Relaxed structures: Im-3m Ta(100) on Ccce AuSn4(010)

4 cells of Ta(100) on 1 of AuSn4(010), with [010] along [001]; the film is strained by −0.8% and −1.1% in the plane and +1.5% along its normal. The learned potential PET-MAD placed the film on the substrate, for up to three pairs of terminations. DFT then relaxed up to 6 Å on each side of the interface, with the rest of the substrate held and the rest of the film rigid, and the same atoms of each slab alone.

The interface (Au4Sn16Ta28), relaxed in r2SCAN+rVV10:
48
Lattice="6.5157 0 0 0 6.5326 0 0 0 34.56" pbc="T T F"
Au 6.513 6.525 6.543
Sn 4.656 1.823 6.928
Sn 1.854 4.696 6.923
Sn 1.808 1.851 6.984
Sn 4.698 4.671 6.988
Sn 1.076 1.083 9.789
Sn 4.334 2.194 9.819
Sn 2.18 4.349 9.82
Sn 5.443 5.458 9.79
Au 3.258 0 11.343
Au 0 3.266 11.343
Sn 2.135 2.153 12.682
Sn 5.266 1.443 13.188
Sn 6.078 5.01 13.428
Sn 3.138 4.748 13.471
Sn 1.506 0.407 14.818
Sn 5.778 1.396 16.362
Sn 6.089 4.518 16.379
Sn 2.855 4.373 16.461
Au 2.998 1.477 16.779
Ta 1.195 6.248 18.117
Ta 1.146 2.896 18.302
Ta 4.448 6.139 18.253
Ta 4.522 3.006 18.439
Ta 2.824 1.292 19.901
Ta 6.09 1.274 19.882
Ta 2.802 4.577 19.88
Ta 6.125 4.599 19.901
Ta 1.2 2.933 21.53
Ta 4.455 2.938 21.53
Ta 4.449 6.203 21.543
Ta 1.202 6.204 21.55
Ta 2.824 1.305 23.211
Ta 6.082 1.305 23.211
Ta 2.824 4.571 23.211
Ta 6.082 4.571 23.211
Ta 1.193 2.936 24.909
Ta 4.45 2.936 24.909
Ta 1.193 6.202 24.909
Ta 4.45 6.202 24.909
Ta 2.82 1.302 26.588
Ta 6.078 1.302 26.588
Ta 2.82 4.569 26.588
Ta 6.078 4.569 26.588
Ta 1.189 2.937 28.058
Ta 4.447 2.937 28.058
Ta 1.189 6.204 28.058
Ta 4.447 6.204 28.058

The strained slab of Im-3m Ta(100) alone (Ta28), relaxed in r2SCAN+rVV10:
28
Lattice="6.5157 0 0 0 6.5326 0 0 0 23.04" pbc="T T F"
Ta 1.197 3.001 6.67
Ta 4.455 3.001 6.67
Ta 1.197 6.267 6.67
Ta 4.455 6.267 6.67
Ta 2.826 1.368 8.158
Ta 6.084 1.368 8.158
Ta 2.826 4.634 8.158
Ta 6.084 4.634 8.158
Ta 1.198 3.001 9.82
Ta 4.456 3.001 9.82
Ta 1.198 6.267 9.82
Ta 4.456 6.267 9.82
Ta 2.827 1.367 11.516
Ta 6.085 1.367 11.516
Ta 2.827 4.634 11.516
Ta 6.085 4.634 11.516
Ta 1.196 2.999 13.214
Ta 4.454 2.999 13.214
Ta 1.196 6.265 13.214
Ta 4.454 6.265 13.214
Ta 2.823 1.365 14.894
Ta 6.081 1.365 14.894
Ta 2.823 4.631 14.894
Ta 6.081 4.631 14.894
Ta 1.193 3 16.363
Ta 4.45 3 16.363
Ta 1.193 6.266 16.363
Ta 4.45 6.266 16.363
